Relaxed crystal structures

Be2Al2O5 (Cmc21), relaxed in r2SCAN:
{"group": "Cmc2_1", "cell": {"a": 15.159, "b": 4.874, "c": 4.559}, "sites": [["Be", "8b", 0.2066, 0.3287, 0.51], ["Al", "8b", 0.1012, 0.1803, 0.0145], ["O", "8b", 0.2034, 0.3481, 0.8839], ["O", "8b", 0.1248, 0.1607, 0.3934], ["O", "4a", 0, 0.2792, 0.9049]]}
